Relaxed structures: amorphous Si60H27C13 at 1.908 g/cm³

A learned potential made each cell by melting and quenching, and DFT then relaxed it at 0 K.

A cell of the glass, at a fixed density (C16H34Si75), relaxed in r2SCAN+rVV10:
125
Lattice="12.6624 0 0 0 12.6624 0 0 0 12.6624" pbc="T T T"
H 7.849 9.144 0.008
Si 2.844 7.384 0.124
C 8.434 8.232 0.142
H 7.353 11.779 0.06
Si 9.645 1.745 0.24
Si 3.87 3.532 0.239
H 9.488 8.489 0.273
Si 7.041 3.887 0.363
Si 2.081 9.621 0.389
Si 12.058 6.684 0.825
Si 10.536 12.257 0.79
Si 5.038 7.343 0.916
H 8.08 7.697 1.024
Si 5.278 5.026 1.37
Si 0.087 2.46 1.627
H 9.476 11.549 1.57
H 5.557 12.494 1.574
Si 8.9 3.446 1.74
Si 2.398 2.334 1.75
Si 1.514 6.304 1.866
Si 2.061 12.586 1.879
Si 10.317 5.396 2.125
Si 12.369 0.229 2.165
H 7.095 10.062 2.178
H 7.032 0.448 2.372
C 5.952 0.306 2.474
H 5.47 1.277 2.609
Si 2.666 10.342 2.63
Si 4.419 8.674 2.822
H 8.421 9.133 2.886
C 7.57 9.774 3.12
Si 1.693 4.02 3.342
H 5.747 12.338 3.342
H 11.528 9.865 3.402
H 10.054 10.839 3.399
Si 11.912 4.207 3.469
H 7.941 10.682 3.599
Si 5.37 4.954 3.697
Si 2.632 7.387 3.73
C 10.72 10.257 4.034
Si 8.64 3.41 4.111
Si 9.093 5.749 4.196
Si 6.301 8.93 4.246
Si 12.127 0.642 4.448
H 10.162 9.401 4.434
Si 1.421 2.017 4.745
Si 3.217 5.321 4.669
Si 6.832 6.621 4.666
Si 2.038 9.415 4.777
Si 10.782 2.616 4.86
Si 6.473 3.413 5.111
Si 11.159 5.721 5.4
Si 11.427 11.259 5.462
Si 5.641 1.398 5.982
Si 3.287 1.423 6.087
Si 5.871 10.25 6.215
H 9.126 11.743 6.194
Si 0.218 9.609 6.266
Si 3.556 10.201 6.443
Si 6.063 5.337 6.533
Si 11.647 7.649 6.635
C 10.089 11.733 6.723
H 9.889 1.221 6.779
Si 0.706 2.77 6.77
Si 11.368 3.891 6.854
Si 3.604 5.277 7.011
H 10.27 8.108 7.043
Si 6.72 12.3 7.329
C 10.331 0.419 7.396
H 10.003 10.921 7.455
Si 3.008 12.277 7.531
Si 12.113 1.058 7.811
Si 2.711 3.224 7.925
Si 4.935 2.286 8.046
H 8.061 5.191 7.953
H 8.125 2.926 8.074
C 6.992 5.353 8.138
Si 6.452 9.091 8.133
Si 2.374 6.803 8.415
H 7.897 8.796 8.41
Si 3.063 9.019 8.398
Si 0.912 9.923 8.524
Si 12.642 6.84 8.597
C 10.958 3.568 8.745
H 6.861 6.302 8.67
Si 0.976 12.191 8.695
Si 4.835 0.113 8.935
H 9.869 3.661 8.868
C 7.718 2.734 9.086
Si 9.884 0.929 9.185
C 11.376 2.128 9.227
Si 6.274 3.946 9.16
H 9.397 6.549 9.165
H 10.297 10.327 9.401
Si 11.443 5.183 9.686
C 8.274 1.719 9.785
Si 4.965 9.225 9.801
Si 12.259 8.742 10.039
C 9.815 6.068 10.056
H 10.157 12.454 10.103
Si 2.211 2.495 10.166
C 10.635 9.773 10.28
H 9.074 5.366 10.456
Si 12.602 1.852 10.637
Si 3.076 6.279 10.608
H 9.803 9.164 10.652
H 9.983 6.845 10.806
Si 3.898 0.889 11.041
Si 5.173 5.033 11.002
Si 0.473 12.274 10.99
Si 5.294 7.354 11.227
H 8.222 11.492 11.202
H 6.483 11.795 11.176
Si 7.751 1.251 11.525
Si 2.109 4.384 11.56
Si 11.39 10.81 11.728
C 7.42 12.072 11.671
Si 12.446 5.011 11.824
H 7.781 4.584 11.917
H 8.314 7.589 11.93
C 4.971 2.133 12.084
C 6.327 2.303 12.19
Si 2.413 11.987 12.264
Si 11.603 2.939 12.388
Si 12.585 8.901 12.425

A cell of the glass, at a fixed density (C16H32Si72), relaxed in r2SCAN+rVV10:
120
Lattice="12.5044 0 0 0 12.5044 0 0 0 12.5044" pbc="T T T"
H 9.445 1.137 0.029
C 8.54 1.738 0.19
Si 2.697 6.048 0.174
Si 8.27 7.377 0.165
Si 10.394 8.411 0.333
H 4.129 3.051 0.502
Si 4.847 9.635 0.764
C 5.541 1.393 0.936
H 1.897 3.042 1.138
H 8.456 9.848 1.105
C 7.766 10.698 1.082
Si 11.759 5.042 1.294
H 4.967 0.549 1.356
Si 1.567 4.44 1.523
Si 4.151 7.485 1.504
Si 1.034 8.609 1.681
H 0.693 0.257 1.95
Si 8.485 2.332 1.988
Si 9.725 4.297 2.289
Si 8.354 6.283 2.257
Si 11.332 9.047 2.344
H 11.851 1.335 2.408
Si 6.151 2.351 2.525
Si 6.51 10.672 2.501
Si 5.991 6.535 2.671
Si 12.111 6.864 2.703
C 0.16 0.712 2.788
H 9.623 11.913 3.012
H 2.343 10.796 3.143
Si 2.48 7.39 3.162
H 0.85 1.33 3.366
H 12.251 12.428 3.422
Si 5.118 4.483 3.495
Si 2.711 5.023 3.495
Si 8.72 0.462 3.566
C 6.894 12.271 3.751
Si 6.655 8.559 3.921
H 4.934 0.757 3.964
C 5.999 1.05 3.965
C 2.772 10.673 4.143
H 3.864 10.729 4.063
Si 8.771 7.492 4.348
Si 10.277 4.259 4.538
Si 10.535 9.28 4.533
H 6.888 11.703 4.7
Si 11.946 5.913 4.817
H 2.432 11.498 4.773
Si 2.276 8.996 4.865
Si 1.504 4.965 5.447
Si 6.147 4.234 5.639
H 1.831 1.883 5.685
Si 8.548 5.328 5.744
Si 6.081 1.877 5.766
Si 0.111 9.107 5.771
Si 9.565 0.752 5.876
H 0.739 12.498 5.981
Si 11.13 2.706 6.086
Si 5.732 8.622 6.078
H 3.949 12.09 6.239
Si 1.005 2.901 6.396
Si 10.115 10.861 6.364
Si 11.367 7.358 6.523
Si 3.539 8.314 6.714
Si 2.817 6.089 7.028
C 0.836 12.208 7.03
Si 4.644 0.531 7.157
H 1.884 11.961 7.223
Si 7.896 1.705 7.26
Si 9.478 8.7 7.37
Si 12.24 10.741 7.406
Si 4.827 4.933 7.493
Si 10.25 4.49 7.576
H 6.151 11.27 7.642
H 0.577 0.561 7.657
H 3.598 1.287 7.894
Si 7.21 8.39 7.855
C 5.672 11.985 8.346
Si 11.693 6.254 8.514
Si 1.606 3.302 8.658
Si 6.194 6.424 8.674
H 9.153 11.596 8.65
Si 8.725 3.31 8.822
Si 1.451 5.643 8.894
Si 7.12 0.449 9.068
Si 3.58 9.004 9.054
Si 3.92 3.616 9.285
H 12.392 1.664 9.397
Si 10.24 7.901 9.461
C 8.749 12.139 9.515
H 9.461 0.446 9.734
Si 4.99 10.77 9.653
Si 12.495 10.571 9.795
C 0.475 2.429 9.92
Si 7.559 5.005 9.883
Si 6.923 9.52 10.007
H 0.179 12.018 10.117
Si 4.738 7.306 10.248
H 12.254 3.18 10.265
Si 3.212 5.557 10.489
C 6.675 1.368 10.6
Si 1.878 9.388 10.628
H 1.898 1.023 10.788
Si 5.424 2.74 10.892
Si 9.271 6.305 10.863
Si 10.648 9.698 10.926
Si 8.62 10.865 10.853
C 1.221 1.824 11.104
Si 8.039 2.637 11.098
C 6.764 4.041 11.284
H 1.823 2.584 11.607
Si 3.552 10.876 11.617
H 0.536 1.4 11.849
Si 6.218 8.294 11.86
Si 11.43 6.458 11.992
Si 1.057 7.606 12.019
H 3.754 1.533 12.204
H 6.643 4.624 12.206
Si 6.987 0.666 12.345
C 4.581 2.193 12.495
C 7.754 11.457 12.458

A cell of the glass, at a fixed density (C16H34Si75), relaxed in r2SCAN+rVV10:
125
Lattice="12.6624 0 0 0 12.6624 0 0 0 12.6624" pbc="T T T"
Si 0.148 1.896 0.125
Si 6.066 8.042 0.334
Si 11.793 3.999 0.351
Si 9.68 6.588 0.546
Si 6.316 4.455 0.706
Si 2.247 10.522 0.693
H 7.638 11.1 0.706
Si 1.988 8.081 0.822
Si 2.283 4.505 0.972
Si 5.746 2.209 1.351
H 7.064 1.51 1.493
Si 12.133 0.28 1.698
Si 9.855 0.362 1.9
H 11.598 9.756 1.909
H 10.136 6.762 1.96
H 9.438 3.342 2.053
C 5.426 8.314 2.086
Si 0.298 4.989 2.226
H 5.262 9.392 2.215
H 8.643 5.131 2.441
C 6.512 5.182 2.424
H 9.246 11.742 2.354
Si 0.91 7.3 2.813
C 7.725 5.365 2.967
Si 2.839 10.983 3
Si 9.337 2.281 3.085
Si 3.244 4.267 3.095
C 4.903 7.555 3.078
Si 12.031 9.055 3.161
Si 4.546 2.349 3.392
H 3.881 10.002 3.407
Si 5.079 5.74 3.479
Si 0.665 0.402 3.647
H 7.997 2.327 3.698
Si 3.024 0.512 3.837
H 4.358 8.12 3.842
H 7.879 5.77 3.964
H 10.685 6.204 3.994
H 10.377 2.616 4.102
Si 0.803 10.811 4.231
Si 1.112 4.054 4.304
C 10.701 6.116 5.086
Si 0.237 2.072 5.203
C 5.654 5.312 5.225
Si 1.428 7.2 5.233
Si 11.173 9.643 5.198
H 8.858 11.415 5.181
H 11.069 5.115 5.345
Si 5.437 3.422 5.391
H 6.69 5.624 5.389
H 8.275 8.237 5.361
H 5.586 8.712 5.408
H 9.675 6.2 5.457
H 10.44 0.472 5.567
H 5.326 12.17 5.574
H 6.755 1.362 5.664
C 8.546 12.303 5.722
C 9.422 0.629 5.933
Si 11.791 7.43 5.92
C 6.841 2.385 6.027
H 5.039 5.785 6
Si 2.443 1.388 6.104
H 7.528 12.321 6.088
Si 1.795 5.169 6.297
H 10.093 2.565 6.442
C 8.194 8.301 6.449
Si 1.271 10.716 6.526
C 8.01 2.731 6.596
Si 3.432 3.462 6.607
Si 4.771 9.151 6.569
C 9.255 1.898 6.699
Si 2.453 8.741 6.667
H 7.877 9.307 6.729
H 7.461 7.574 6.804
H 9.159 8.09 6.914
Si 4.933 11.508 6.859
H 8.149 3.752 6.962
Si 0.346 1.831 7.509
Si 2.836 12.262 7.535
Si 12.285 10.747 8.159
Si 11.592 7.016 8.268
C 3.62 3.378 8.36
Si 9.727 1.427 8.52
Si 0.826 5.539 8.52
Si 5.065 8.292 8.743
Si 11.763 0.283 8.756
Si 6.109 12.109 8.799
H 5.655 5.061 8.922
Si 2.699 8.596 9.064
Si 0.202 3.374 9.233
Si 8.403 12.274 9.187
Si 10.953 9.158 9.259
C 3.532 3.167 9.632
Si 10.23 5.682 9.644
Si 6.393 9.92 9.639
Si 5.947 6.283 9.733
Si 10.536 3.32 9.777
Si 1.301 10.436 9.806
Si 8.785 10.023 9.856
Si 2.572 12.411 9.957
H 6.385 2.361 10.071
Si 1.895 6.74 10.238
Si 2.037 2.209 10.314
H 4.218 3.592 10.382
Si 8.157 6.41 10.506
Si 5.854 1.059 10.59
Si 11.878 0.424 11.208
Si 12.226 9.602 11.212
Si 7.765 12.618 11.413
Si 11.413 5.965 11.781
Si 0.379 7.574 11.821
C 8.672 9.972 11.789
Si 5.835 10.137 11.864
Si 3.865 11.534 11.936
Si 9.853 3.134 12.02
Si 5.243 6.078 12.004
Si 8.3 8.127 12.2
Si 9.7 0.845 12.283
Si 8.335 4.853 12.324
Si 2.995 6.296 12.288
H 9.634 10.245 12.254
C 7.538 10.933 12.285
Si 4.382 1.115 12.467
Si 2.389 2.388 12.607
Si 0.071 11.373 12.655

A cell of the glass, at a fixed density (C16H34Si75), relaxed in r2SCAN+rVV10:
125
Lattice="12.6624 0 0 0 12.6624 0 0 0 12.6624" pbc="T T T"
Si 11 2.351 0.019
Si 2.756 5.737 0.412
C 6.075 7.52 0.44
H 6.658 2.335 0.625
C 2.987 10.477 0.918
C 7.66 11.828 0.93
Si 7.859 7.163 0.995
H 7.94 10.771 0.983
Si 1.673 9.28 1.098
H 6.574 11.903 1.059
Si 2.69 12.262 1.11
H 5.644 8.228 1.158
H 8.454 8.501 1.279
H 7.389 4.393 1.587
C 12.002 6.639 1.629
Si 11.399 8.439 1.82
H 8.133 12.351 1.769
H 2.489 5.842 1.88
H 0.407 6.59 1.884
Si 12.504 11.336 2.142
H 8.155 2.093 2.206
Si 11.041 2.368 2.331
H 11.506 5.942 2.307
C 8.079 4.724 2.379
C 0.305 9.493 2.364
H 5.156 1.14 2.534
C 8.263 6.068 2.495
H 5.551 2.875 2.572
Si 1.469 0.238 2.943
Si 8.864 3.116 3.03
C 5 2.078 3.073
H 3.938 2.332 3.08
C 10.228 8.465 3.415
H 8.184 10.394 3.409
Si 0.299 2.209 3.532
H 3.12 7.836 3.451
H 10.559 5.729 3.799
Si 9.466 6.753 3.766
C 0.674 9.064 3.812
H 1.262 5.195 3.878
H 0.327 8.023 3.951
H 5.362 1.968 4.097
H 5.398 4.882 4.127
H 11.06 8.324 4.134
Si 11.156 11.7 4.142
Si 9.407 10.079 4.197
H 5.281 10.12 4.277
Si 2.418 8.694 4.47
H 6.832 12.414 4.684
Si 2.727 12.248 4.884
Si 4.053 10.339 5.111
Si 8.549 2.416 5.23
Si 12.47 10.07 5.221
Si 11.939 1.059 5.324
Si 1.268 5.062 5.366
Si 4.906 4.966 5.526
C 8.913 6.619 5.543
H 8.42 5.641 5.598
H 5.079 8.111 5.832
Si 7.628 0.245 5.854
H 8.201 7.387 5.874
Si 3.066 3.769 6.245
Si 1.932 7.223 6.237
Si 3.004 1.405 6.385
Si 10.566 2.603 6.393
Si 4.24 6.992 6.37
Si 8.759 10.856 6.486
Si 11.935 4.733 6.567
Si 1.334 11.192 6.601
Si 10.419 6.613 6.696
C 6.241 4.88 6.822
Si 7.551 3.612 6.919
H 6.744 5.852 6.863
Si 11.405 8.799 6.876
Si 0.871 0.735 7.082
C 6.514 0.357 7.435
H 8.681 4.369 7.536
Si 4.686 10.522 7.464
Si 4.601 0.228 7.713
H 5.713 4.783 7.781
Si 0.615 8.156 8.011
Si 6.903 11.182 7.983
Si 10.294 10.413 8.27
Si 7.209 1.84 8.358
Si 9.583 1.809 8.443
Si 2.952 4.65 8.516
Si 4.275 6.744 8.648
Si 0.593 4.842 8.679
Si 1.611 10.122 8.73
Si 10.168 5.985 8.938
Si 3.662 9.064 9.031
H 6.371 8.632 9.226
Si 0.25 0.868 9.325
Si 10.765 12.629 9.302
Si 10.179 3.676 9.704
Si 12.336 6.801 9.656
Si 4.183 0.882 9.951
Si 12.45 3.117 9.966
Si 6.21 7.33 9.981
Si 5.89 2.425 10.248
Si 8.579 7.07 10.192
Si 3.585 3.181 10.291
Si 9.425 9.308 10.288
Si 7.589 10.904 10.348
Si 1.129 11.682 10.572
H 6.422 10.267 11.036
Si 3.888 8.777 11.332
C 12.525 7.478 11.448
Si 3.264 12.031 11.509
Si 10.522 0.163 11.674
C 5.416 7.639 11.664
Si 9.197 3.658 11.851
Si 8.199 12.591 11.946
Si 7.364 2.174 11.985
Si 11.288 8.989 12.004
Si 0.148 3.822 12.141
Si 1.74 7.695 12.063
H 5.803 4.901 12.248
Si 9.309 6.028 12.165
Si 12.139 11.222 12.328
C 3.909 10.373 12.367
Si 2.496 3.477 12.493
Si 11.751 6.061 12.514
Si 4.989 6.083 12.643
H 4.958 10.549 12.644

A cell of the glass, at a fixed density (C16H32Si72), relaxed in r2SCAN+rVV10:
120
Lattice="12.5044 0 0 0 12.5044 0 0 0 12.5044" pbc="T T T"
Si 5.159 4.16 0.216
Si 4.802 1.77 0.389
H 7.056 10.302 0.446
Si 8.995 8.816 0.493
Si 8.141 6.676 0.624
H 2.183 12.458 0.796
Si 1.026 3.655 0.999
Si 10.945 0.503 1.056
H 2.922 10.88 1.21
C 7.723 9.99 1.263
Si 7.454 2.716 1.459
Si 4.824 6.121 1.503
Si 0.542 7.797 1.617
H 8.208 10.903 1.636
C 2.267 11.681 1.56
H 1.273 11.284 1.773
H 7.44 4.131 1.96
Si 10.826 8.655 1.981
Si 10.594 3.937 2.079
Si 12.246 2.115 2.204
Si 9.453 1.869 2.29
H 1.467 8.729 2.333
Si 1.035 5.608 2.381
H 5.209 9.555 2.381
Si 6.812 6.834 2.54
H 2.69 12.122 2.467
Si 5.535 1.662 2.573
Si 6.648 9.215 2.622
H 11.067 9.99 2.633
Si 3.285 5.502 3.181
Si 11.509 5.477 3.615
Si 4.09 3.264 3.673
Si 10.044 7.34 3.797
H 0.58 10.361 4.116
Si 6.534 0.146 4.269
Si 8.398 1.577 4.311
Si 8.113 5.96 4.315
Si 0.474 1.4 4.454
H 2.272 10.158 4.481
Si 7.241 10.235 4.635
Si 7.763 3.73 5.015
C 1.289 10.274 4.954
Si 2.362 2.565 5.085
H 0.411 8.266 5.157
Si 3.289 6.284 5.434
Si 5.472 3.427 5.517
Si 9.189 8.877 5.473
H 6.228 9.837 5.658
Si 11.818 4.774 5.781
C 0.885 9.018 5.811
Si 1.125 11.97 5.869
Si 11.633 2.478 6.028
Si 1.668 4.635 6.002
H 4.087 9.875 5.994
Si 9.781 1.143 6.061
Si 5.438 1.096 6.154
Si 8.349 6.869 6.521
Si 3.037 0.888 6.626
Si 2.399 8.154 6.607
C 10.257 9.749 6.731
Si 10.563 11.618 6.761
C 3.7 9.462 6.929
Si 4.711 5.092 7.008
Si 12.126 9.594 7.1
Si 8.021 3.609 7.338
C 12.424 11.471 7.272
Si 10.53 5.983 7.364
H 4.543 9.063 7.501
H 3.257 10.284 7.498
Si 6.953 1.567 7.925
H 8.429 9.854 7.937
Si 6.886 5.59 8.026
Si 2.598 4.741 8.133
C 9.468 9.525 8.054
Si 9.106 0.395 8.195
Si 11.801 2.588 8.35
H 9.473 8.466 8.341
Si 9.936 4.062 8.596
Si 1.903 6.906 8.598
C 12.251 8.911 8.836
H 9.886 10.089 8.887
Si 2.781 1.367 8.963
Si 12.018 7.019 8.973
Si 0.256 11.682 9.131
H 3.796 11.201 9.225
Si 1.297 3.177 9.446
H 7.643 8.621 9.436
Si 5.19 2.067 9.465
Si 11.001 0.792 9.618
C 0.061 9.851 9.772
C 1.988 12.324 9.806
C 6.999 5.483 9.968
C 3.049 11.214 10.024
H 2.623 10.205 10.075
Si 5.576 4.28 10.408
Si 8.595 4.438 10.538
C 7.613 8.646 10.53
Si 3.313 4.74 10.728
H 9.789 8.435 10.683
H 1.68 0.195 10.798
H 6.875 9.419 10.781
Si 2.716 7.025 10.87
H 9.223 10.096 10.853
H 3.592 11.393 10.959
C 8.993 9.055 11.117
Si 6.293 1.059 11.223
Si 11.743 6.039 11.174
Si 6.861 6.995 11.161
C 0.199 9.533 11.24
H 6.453 12.077 11.184
Si 12.402 3.715 11.399
Si 10.607 1.913 11.665
Si 8.198 2.434 11.686
H 11.742 9.735 11.744
H 0.899 10.228 11.729
Si 0.727 7.769 11.85
Si 4.708 7.525 12.046
Si 2.988 3.124 12.352
H 4.794 8.975 12.425
Si 9.863 5.232 12.475

A cell of the glass, at a fixed density (C16H34Si75), relaxed in r2SCAN+rVV10:
125
Lattice="12.6624 0 0 0 12.6624 0 0 0 12.6624" pbc="T T T"
Si 1.639 9.389 0.138
Si 10.514 11.057 0.103
Si 0.473 7.325 0.192
H 7.893 1.029 0.285
Si 11.075 4.135 0.722
Si 8.755 9.558 0.708
H 5.115 3.418 0.813
Si 0.845 3.85 0.929
Si 0.823 1.509 0.953
Si 9.833 2.184 1.322
H 7.142 5.14 1.301
Si 10.18 7.811 1.3
H 6.672 6.855 1.382
H 5.429 5.575 1.514
H 3.953 7.764 1.512
Si 6.719 10.499 1.536
Si 2.548 0.054 1.61
C 6.455 5.853 1.762
Si 1.281 10.75 1.927
Si 11.649 11.264 2.242
Si 11.655 0.969 2.303
H 1.168 4.467 2.254
Si 10.524 5.771 2.39
Si 12.287 7.35 2.448
Si 4.897 1.208 2.47
H 6.59 5.832 2.846
H 9.32 11.585 2.884
Si 3.885 8.205 3.14
H 7.766 7.908 3.212
Si 6.377 12.173 3.203
C 3.373 0.366 3.304
Si 8.585 2.9 3.309
H 3.312 3.7 3.339
Si 5.879 9.443 3.468
H 3.863 6.795 3.633
H 2.774 1.122 3.835
Si 2.135 9.612 3.812
Si 6.466 1.964 3.989
Si 8.616 12.241 4.025
C 7.391 8.486 4.066
Si 11.076 9.878 4.159
C 2.885 3.688 4.342
H 1.821 3.463 4.405
Si 9.645 4.778 4.379
Si 11.968 1.808 4.521
C 5.443 11.017 4.481
Si 3.596 11.534 4.489
Si 0.199 8.258 4.694
Si 9.66 1.495 4.802
H 7.073 7.745 4.815
Si 8.822 9.406 4.922
H 4.684 4.171 5.277
C 3.621 3.947 5.424
Si 11.67 4.051 5.439
C 8.29 11.114 5.485
Si 0.24 0.231 6.049
Si 0.237 6.037 5.959
Si 6.511 11.433 6.014
H 9.069 8.541 6.109
Si 6.441 1.131 6.207
H 7.005 5.528 6.187
Si 11.483 11.095 6.182
Si 8.469 5.31 6.435
Si 2.439 12.036 6.511
Si 8.653 1.393 6.89
H 10.789 8.443 6.861
H 6.962 8.621 6.947
H 5.227 8.956 6.867
Si 9.368 11.772 6.921
Si 12.172 9 7.035
H 2.049 10.683 7.022
Si 3.055 4.017 7.197
H 2.429 7.507 7.295
C 6.131 9.1 7.473
H 2.657 5.379 7.614
Si 11.221 3.367 7.701
C 6.415 10.597 7.728
H 3.13 9.062 7.792
Si 8.919 3.472 7.909
Si 12.28 1.327 8.013
Si 5.181 1.754 8.088
Si 11.855 6.444 8.113
C 2.85 8.064 8.141
C 4.626 3.59 8.205
Si 1.755 2.367 8.262
Si 3.194 0.554 8.428
Si 9.269 6.539 8.358
H 5.986 8.538 8.401
H 5.617 11.028 8.352
H 3.751 7.547 8.479
Si 8.149 10.853 8.636
C 12.475 8.141 8.759
H 6.151 1.559 9.209
C 5.185 4.225 9.175
Si 8.904 8.734 9.372
Si 12.074 4.595 9.544
Si 1.574 8.217 9.513
H 7.513 0.231 9.939
Si 8.515 4.743 9.887
Si 11.157 8.762 10
Si 11.537 0.302 10.095
C 8.009 11.953 10.244
Si 1.217 3.296 10.289
H 5.376 7.186 10.308
H 4.744 9.455 10.268
Si 2.611 12.521 10.647
Si 6.165 4.335 10.682
Si 1.574 10.342 10.711
Si 11.924 10.759 10.841
Si 5.442 8.435 11.12
Si 10.485 5.014 11.246
C 7.193 11.172 11.214
Si 0.691 1.203 11.272
Si 7.62 9.296 11.344
Si 9.503 0.085 11.373
H 5.853 5.545 11.492
Si 2.217 6.625 11.462
Si 11.036 7.256 11.827
H 8.475 2.337 11.917
Si 2.523 4.304 11.891
Si 4.59 3.014 12.139
Si 5.88 11.593 12.34
Si 4.147 0.568 12.492
C 8.807 1.467 12.505
Si 3.611 8.182 12.58
